Relaxed surfaces of Ba2TiO4 (P21/c)

Miller indices refer to the conventional cell with roughly a = 6.1 Å, b = 7.7 Å, c = 11.9 Å, beta = 117.8°. A slab's termination, or an adsorbate's site, needn't be the most stable one. Unless it was free, the lattice is the bulk crystal's, which may come from another functional.

A (010) slab (16 Ba, 32 O and 8 Ti atoms), relaxed in r2SCAN:
56
Lattice="6.1479 0 0 -0.6764 10.5354 0 0 0 31.3038" pbc="T T F"
Ba 1.468 3.042 8.149
O 1.783 5.487 8.123
O 0.156 1.188 9.307
Ba 0.793 9.383 9.31
O 3.267 9.932 9.49
O 3.425 2.405 9.57
Ti 1.121 5.978 9.703
O -0.369 7.019 9.849
Ti 4.584 1.001 9.974
O 0.672 4.334 10.392
Ba 4.19 4.786 10.576
O 2.41 6.696 10.784
Ba 4.13 8.5 11.672
O 4.778 0.863 11.759
Ba 1.31 2.07 11.814
O 0.604 9.749 11.762
O 2.892 3.81 13.087
Ba 1.233 6.049 13.101
O 4.725 6.017 13.155
Ti 0.972 9.644 13.526
O 5.849 3.284 13.65
O 2.432 8.598 13.806
Ti 4.41 4.377 13.91
O 1.995 0.771 14.195
Ba 4.683 0.787 14.346
O -0.528 9.091 14.393
O 1.401 5.976 15.643
Ba 3.974 7.365 15.632
Ba 1.498 3.171 15.672
O 4.071 4.559 15.66
O 5.999 1.444 16.911
Ba 0.789 9.748 16.957
O 3.476 9.765 17.109
Ti 1.061 6.158 17.393
O 3.04 1.938 17.498
O -0.377 7.252 17.653
Ti 4.5 0.892 17.778
O 0.746 4.519 18.149
Ba 4.239 4.487 18.202
O 2.58 6.725 18.217
O 4.868 0.786 19.541
Ba 4.161 8.465 19.49
O 0.694 9.672 19.544
Ba 1.341 2.036 19.632
O 3.061 3.84 20.52
Ba 1.282 5.75 20.728
O 4.8 6.201 20.912
Ti 0.887 9.535 21.33
O 5.841 3.517 21.455
Ti 4.351 4.557 21.601
O 2.047 8.131 21.734
O 2.205 0.604 21.813
Ba 4.678 1.152 21.993
O 5.315 9.347 21.996
O 3.689 5.048 23.18
Ba 4.003 7.493 23.155

A (001) slab (8 Ba, 16 O and 4 Ti atoms), relaxed in r2SCAN with the first 14 atoms held:
28
Lattice="6.1479 0 0 0 7.6821 0 0 0 25.2679" pbc="T T F"
O 2.034 3.771 10.691
Ba 2.156 1.225 10.783
O 4.837 1.393 10.759
Ti 2.335 5.531 10.873
O 0.8 6.334 11.448
O 3.743 5.84 11.985
Ba 5.58 3.833 12.1
Ba 5.333 7.674 13.168
O 1.022 1.999 13.283
O 3.965 2.493 13.82
Ti 2.431 1.69 14.395
Ba 2.609 5.066 14.485
O 6.076 5.234 14.509
O 2.731 7.612 14.577
Ba 1.849 3.685 8.074
O 3.528 1.914 8.311
O 0.405 1.445 8.52
Ti 5.075 2.265 9.133
O 5.49 4.051 9.203
O 2.681 6.13 9.216
Ba 5.284 6.657 9.316
Ba 5.629 2.816 15.952
O 5.423 0.21 16.065
O 2.084 2.289 16.052
Ti 5.838 6.106 16.134
O 4.36 5.286 16.748
O 1.237 5.755 16.956
Ba 2.916 7.526 17.194

A (110) slab (24 Ba, 48 O and 12 Ti atoms), relaxed in r2SCAN:
84
Lattice="9.8393 0 0 3.4188 11.3685 0 0 0 29.4448" pbc="T T F"
O 1.298 2.888 8.334
Ba 0.412 0.422 8.38
O 2.811 7.663 8.373
Ba 2.859 4.935 8.72
Ba 5.294 8.064 8.736
O 5.806 10.553 8.958
O 8.401 3.807 9.128
Ti 9.999 3.312 9.682
O 11.896 10.458 9.685
Ti 12.047 8.625 9.82
O 5.826 6.041 9.968
O 4.433 3.438 10.121
Ba 6.823 1.689 10.31
Ba 8.489 6.249 10.332
Ti 6.816 10.477 10.501
O 4.932 0 10.56
O 10.881 4.645 10.588
O 10.606 7.892 10.639
O 9.822 1.814 10.737
O 7.17 8.699 10.748
O 3.645 8.453 10.933
Ti 5.372 4.677 11.067
O 6.867 3.95 11.735
Ba 2.75 2.369 11.833
O 5.867 11.026 11.962
Ba 9.492 9.61 12.288
Ba 13.113 10.906 12.284
O 4.293 5.365 12.357
Ba 11.664 6.335 12.674
Ba 5.532 7.809 12.65
O 7.386 0.822 12.817
O 8.939 6.196 12.877
Ba 8.85 3.461 13.193
O 4.646 1.913 13.455
O 11.616 8.898 13.63
O 1.808 4.005 14.046
Ti 6.23 1.401 14.12
O 7.896 8.664 14.242
O 0.698 1.391 14.394
Ti 8.262 6.886 14.429
O 4.47 9.395 14.54
Ba 6.514 11.146 14.687
Ba 4.636 4.376 14.757
O 6.681 6.128 14.905
Ti 2.889 8.636 15.016
O 7.034 2.763 15.051
O 3.254 6.859 15.203
Ti 1.501 2.753 15.325
O 5.923 0.149 15.399
O 9.374 6.624 15.815
O 3.086 2.24 15.99
Ba 8.72 0.693 16.252
O 10.184 3.332 16.628
O 12.051 9.327 16.568
Ba 5.618 7.713 16.795
Ba 9.325 9.188 16.771
O 6.858 10.157 17.088
Ba 7.876 4.617 17.161
Ba 11.498 5.912 17.157
O 5.284 4.496 17.483
Ba 4.981 1.785 17.612
O 0.864 0.204 17.71
Ti 5.778 10.845 18.377
O 7.506 7.069 18.512
O 7.749 2.339 18.708
O 3.98 6.823 18.697
O 10.383 7.63 18.806
O 2.799 4.153 18.885
Ti 4.335 5.045 18.944
O 10.108 10.878 18.857
Ba 0.908 2.465 19.134
Ba 12.5 9.273 19.113
O 3.298 0.716 19.324
O 5.325 9.481 19.477
Ti 8.943 6.897 19.625
Ti 7.571 0.841 19.763
O 9.093 5.064 19.759
O 9.17 0.347 20.316
O 5.344 4.969 20.487
Ba 5.856 7.458 20.708
Ba 8.291 10.587 20.725
O 6.433 1.266 21.111
Ba 7.32 3.732 21.065
O 8.339 7.859 21.072

A (011) slab (16 Ba, 32 O and 8 Ti atoms), relaxed in r2SCAN with the first 22 atoms held:
56
Lattice="6.1479 0 0 -0.6764 13.0387 0 0 0 27.7425" pbc="T T F"
Ti 1.754 1.971 11.619
O 3.289 2.909 11.929
Ba 4.903 5.087 11.998
Ba 1.491 11.616 12.012
O 1.987 8.844 12.299
Ba 4.668 8.963 12.42
Ti 1.658 7.08 12.647
O 1.425 1.099 13.193
Ba 4.892 1.178 13.343
O 3.066 6.363 13.553
O 0.124 7.088 13.635
O -0.124 11.016 14.107
O 3.082 11.741 14.19
Ba 1.932 3.887 14.399
O 5.399 3.966 14.55
Ti 4.49 11.025 15.095
Ba 1.48 9.141 15.322
O 4.161 9.26 15.444
Ba 4.657 6.488 15.731
Ba 1.245 13.017 15.744
O 3.536 2.157 15.813
Ti 5.07 3.095 16.124
O -0.056 6.763 8.114
O 2.922 6.85 8.203
Ba 1.043 12.284 8.342
O 4.624 12.839 8.45
Ba 1.479 4.926 8.922
Ti 4.522 6.479 8.941
O 4.459 4.664 9.334
Ba 1.381 8.452 9.502
O 2.711 10.828 9.61
Ba 4.646 2.067 9.694
Ti 4.294 11.709 9.831
O 2.057 0.976 10.104
O -0.303 10.755 10.067
O 4.64 7.36 10.538
O 1.34 6.172 11.13
O 4.02 12.802 11.247
O 0.287 2.97 11.354
O 0.39 2.095 16.389
O 2.127 5.302 16.496
O 4.808 11.933 16.612
O 1.508 10.744 17.204
O 4.767 4.089 17.639
O 0.303 7.349 17.676
Ti 1.854 6.395 17.912
Ba 2.178 2.999 18.049
O 3.437 7.277 18.133
Ba 4.767 9.652 18.24
O 2.365 0.401 18.409
Ba 5.346 0.139 18.82
Ti 1.626 11.625 18.801
O 1.524 5.266 19.292
Ba 5.105 5.82 19.4
O 3.226 11.254 19.539
O 0.056 11.341 19.628

A (102) slab (32 Ba, 64 O and 16 Ti atoms), relaxed in r2SCAN:
112
Lattice="7.6821 0 0 0 20.6561 0 0 0 28.6135" pbc="T T F"
O 2.203 1.163 8.035
O 1.638 11.491 8.035
O 4.937 2.988 8.574
O 6.586 13.316 8.574
Ba 2.376 3.49 8.744
Ba 1.465 13.818 8.744
O 7.681 4.474 9.083
O 3.842 14.802 9.083
Ba 7.572 7.031 9.413
Ba 3.951 17.359 9.413
Ti 1.601 0.387 9.5
Ti 5.945 4.118 9.547
Ti 2.241 10.715 9.5
Ti 5.579 14.446 9.547
O 5.239 5.792 9.556
O 6.284 16.12 9.556
O 7.482 0.054 9.66
Ba 4.979 0.763 9.693
O 4.041 10.382 9.66
Ba 6.544 11.091 9.693
O 1.302 9.182 9.884
O 2.539 19.51 9.884
Ba 3.765 7.715 10.327
Ba 0.076 18.043 10.327
O 2.221 1.606 10.764
O 1.62 11.934 10.764
O 5.849 3.396 11.244
O 1.59 6.541 11.244
O 5.674 13.724 11.244
O 2.251 16.869 11.244
O 6.237 7.962 11.535
O 5.286 18.29 11.535
Ba 0.027 1.842 12.307
Ba 3.814 12.17 12.307
O 5.163 0.382 12.45
O 6.36 10.71 12.45
O 3.76 9.256 12.521
O 0.081 19.584 12.521
Ba 1.184 9.154 12.635
Ba 2.657 19.482 12.635
Ba 6.445 5.571 12.831
Ti 2.104 5.738 12.799
Ti 5.534 9.115 12.777
Ba 5.078 15.899 12.831
Ti 1.737 16.066 12.799
Ti 5.989 19.443 12.777
O 3.893 5.671 12.966
O 7.63 15.999 12.966
Ba 3.826 2.648 13.061
O 1.373 4.097 13.075
Ba 0.015 12.976 13.061
O 2.468 14.425 13.075
O 1.439 6.794 14.12
O 2.403 17.122 14.12
O 1.83 1.082 14.165
O 2.011 11.41 14.165
O 5.852 8.501 14.449
O 5.671 18.829 14.449
O 6.244 2.789 14.493
O 5.28 13.117 14.493
O 6.309 5.486 15.539
O 5.214 15.814 15.539
O 3.789 3.912 15.648
Ba 3.856 6.936 15.553
O 0.052 14.24 15.648
Ba 7.667 17.264 15.553
Ti 2.148 0.468 15.836
Ti 5.578 3.846 15.815
Ba 1.237 4.012 15.783
Ti 1.693 10.796 15.836
Ti 5.945 14.174 15.815
Ba 2.604 14.34 15.783
Ba 6.498 0.429 15.978
Ba 5.025 10.757 15.978
O 3.922 0.328 16.093
O 7.601 10.656 16.093
O 2.519 9.201 16.164
O 1.322 19.529 16.164
Ba 7.655 7.741 16.306
Ba 3.868 18.069 16.306
O 1.445 1.622 17.079
O 2.396 11.95 17.079
O 6.092 3.042 17.369
O 1.833 6.187 17.37
O 5.431 13.37 17.369
O 2.008 16.515 17.37
O 5.462 7.977 17.85
O 6.062 18.305 17.85
Ba 3.917 1.868 18.286
Ba 7.606 12.196 18.286
O 6.38 0.402 18.729
O 5.143 10.73 18.729
Ba 2.703 8.82 18.921
Ba 1.138 19.149 18.921
O 0.2 9.529 18.954
O 3.641 19.857 18.954
O 2.443 3.791 19.057
Ti 1.737 5.466 19.066
Ti 6.082 9.196 19.113
O 1.398 14.119 19.057
Ti 2.104 15.794 19.066
Ti 5.442 19.524 19.113
Ba 0.11 2.553 19.2
Ba 3.731 12.881 19.2
O 0.001 5.109 19.53
O 3.84 15.437 19.53
Ba 5.306 6.093 19.87
Ba 6.217 16.421 19.87
O 2.745 6.595 20.04
O 1.096 16.923 20.04
O 5.479 8.42 20.578
O 6.044 18.748 20.578
